Relaxed structures: I41/amd Sn(110) on Fm-3m NaBr(100)

8 cells of Sn(110) on 6 of NaBr(100), with [1-10] along [011]; the film is strained by +0.9% and −1.9% in the plane and +0.4% along its normal. The learned potential PET-MAD placed the film on the substrate, for up to three pairs of terminations. DFT then relaxed up to 6 Å on each side of the interface, with the rest of the substrate held and the rest of the film rigid, and the same atoms of each slab alone.

The interface (Br42Na42Sn48), relaxed in r2SCAN+rVV10:
132
Lattice="8.3299 0 0 0 12.4949 0 0 0 44.8" pbc="T T F"
Br 2.084 2.077 6.755
Br 6.249 2.077 6.755
Br 2.084 6.242 6.755
Br 6.249 6.242 6.755
Br 2.084 10.407 6.755
Br 6.249 10.407 6.755
Na 0.003 4.162 6.885
Na 4.168 4.162 6.885
Na 0.003 8.327 6.885
Na 4.168 8.327 6.885
Na 0.003 12.492 6.885
Na 4.168 12.492 6.885
Na 2.091 2.085 9.746
Na 6.256 2.085 9.746
Na 2.091 6.25 9.746
Na 6.256 6.25 9.746
Na 2.091 10.415 9.746
Na 6.256 10.415 9.746
Br 0 4.162 9.783
Br 4.165 4.162 9.783
Br 0 8.327 9.783
Br 4.165 8.327 9.783
Br 0 12.492 9.783
Br 4.165 12.492 9.783
Na 0 0 12.716
Na 4.165 0 12.716
Br 2.083 2.083 12.716
Br 6.247 2.083 12.716
Na 0 4.165 12.716
Na 4.165 4.165 12.716
Br 2.083 6.247 12.716
Br 6.247 6.247 12.716
Na 0 8.33 12.716
Na 4.165 8.33 12.716
Br 2.083 10.412 12.716
Br 6.247 10.412 12.716
Br 0 0 15.661
Br 4.165 0 15.661
Na 2.083 2.083 15.661
Na 6.247 2.083 15.661
Br 0 4.165 15.661
Br 4.165 4.165 15.661
Na 2.083 6.247 15.661
Na 6.247 6.247 15.661
Br 0 8.33 15.661
Br 4.165 8.33 15.661
Na 2.083 10.412 15.661
Na 6.247 10.412 15.661
Na 0 0 18.606
Na 4.165 0 18.606
Br 2.083 2.083 18.606
Br 6.247 2.083 18.606
Na 0 4.165 18.606
Na 4.165 4.165 18.606
Br 2.083 6.247 18.606
Br 6.247 6.247 18.606
Na 0 8.33 18.606
Na 4.165 8.33 18.606
Br 2.083 10.412 18.606
Br 6.247 10.412 18.606
Br 4.161 0.005 21.531
Br 8.326 0.003 21.534
Br 4.161 4.168 21.531
Br 8.326 4.17 21.535
Br 4.162 8.334 21.536
Br 8.326 8.334 21.53
Na 2.077 2.086 21.561
Na 6.245 2.087 21.558
Na 2.08 6.252 21.56
Na 6.243 6.251 21.559
Na 2.08 10.416 21.558
Na 6.243 10.416 21.561
Na 4.158 0.003 24.417
Na 8.324 0.011 24.426
Na 4.16 4.178 24.417
Na 8.322 4.167 24.427
Na 4.158 8.337 24.432
Na 8.324 8.338 24.412
Br 2.071 2.091 24.522
Br 6.239 2.088 24.515
Br 2.074 6.254 24.519
Br 6.236 6.255 24.518
Br 2.073 10.419 24.514
Br 6.237 10.42 24.522
Sn 8.25 2.121 27.814
Sn 8.259 5.234 27.836
Sn 4.085 6.808 27.821
Sn 4.09 9.924 27.821
Sn 8.252 11.492 27.837
Sn 4.094 0.546 27.851
Sn 4.089 3.677 27.851
Sn 8.257 8.358 27.857
Sn 1.817 0.672 29.739
Sn 5.982 2.234 29.745
Sn 1.816 3.796 29.744
Sn 5.984 5.356 29.74
Sn 1.818 6.921 29.746
Sn 5.98 8.48 29.741
Sn 1.818 10.043 29.742
Sn 5.982 11.605 29.746
Sn 8.084 0.357 32.01
Sn 3.923 1.915 32.014
Sn 8.093 3.478 32.019
Sn 3.916 5.041 32.008
Sn 8.094 6.601 32.019
Sn 3.923 8.164 32.014
Sn 8.084 9.727 32.01
Sn 3.93 11.286 32.02
Sn 5.877 0.715 34.035
Sn 1.712 2.276 34.035
Sn 5.877 3.838 34.035
Sn 1.712 5.4 34.035
Sn 5.877 6.962 34.035
Sn 1.712 8.524 34.035
Sn 5.877 10.086 34.035
Sn 1.712 11.648 34.035
Sn 7.963 1.472 36.17
Sn 3.798 3.034 36.17
Sn 7.963 4.595 36.17
Sn 3.798 6.157 36.17
Sn 7.963 7.719 36.17
Sn 3.798 9.281 36.17
Sn 7.963 10.843 36.17
Sn 3.798 12.405 36.17
Sn 1.729 0.73 38.151
Sn 5.894 2.292 38.151
Sn 1.729 3.854 38.151
Sn 5.894 5.416 38.151
Sn 1.729 6.978 38.151
Sn 5.894 8.54 38.151
Sn 1.729 10.102 38.151
Sn 5.894 11.663 38.151

The strained slab of I41/amd Sn(110) alone (Sn48), relaxed in r2SCAN+rVV10:
48
Lattice="8.3299 0 0 0 12.4949 0 0 0 24" pbc="T T F"
Sn 4.064 0.54 6.801
Sn 8.227 2.103 6.805
Sn 4.063 3.663 6.802
Sn 8.229 5.226 6.804
Sn 4.064 6.787 6.801
Sn 8.227 8.35 6.805
Sn 4.064 9.911 6.801
Sn 8.229 11.474 6.804
Sn 1.795 0.683 8.722
Sn 5.955 2.24 8.722
Sn 1.794 3.807 8.722
Sn 5.957 5.363 8.721
Sn 1.794 6.931 8.722
Sn 5.956 8.487 8.722
Sn 1.794 10.054 8.722
Sn 5.957 11.611 8.721
Sn 8.067 0.336 10.996
Sn 3.9 1.891 10.996
Sn 8.067 3.46 10.996
Sn 3.9 5.015 10.995
Sn 8.067 6.584 10.996
Sn 3.9 8.139 10.996
Sn 8.067 9.708 10.996
Sn 3.9 11.262 10.995
Sn 5.863 0.724 13.02
Sn 1.698 2.286 13.02
Sn 5.863 3.848 13.02
Sn 1.698 5.409 13.02
Sn 5.863 6.971 13.02
Sn 1.698 8.533 13.02
Sn 5.863 10.095 13.02
Sn 1.698 11.657 13.02
Sn 7.949 1.481 15.154
Sn 3.784 3.043 15.154
Sn 7.949 4.605 15.154
Sn 3.784 6.166 15.154
Sn 7.949 7.728 15.154
Sn 3.784 9.29 15.154
Sn 7.949 10.852 15.154
Sn 3.784 12.414 15.154
Sn 1.714 0.739 17.135
Sn 5.879 2.301 17.135
Sn 1.714 3.863 17.135
Sn 5.879 5.425 17.135
Sn 1.714 6.987 17.135
Sn 5.879 8.549 17.135
Sn 1.714 10.111 17.135
Sn 5.879 11.672 17.135
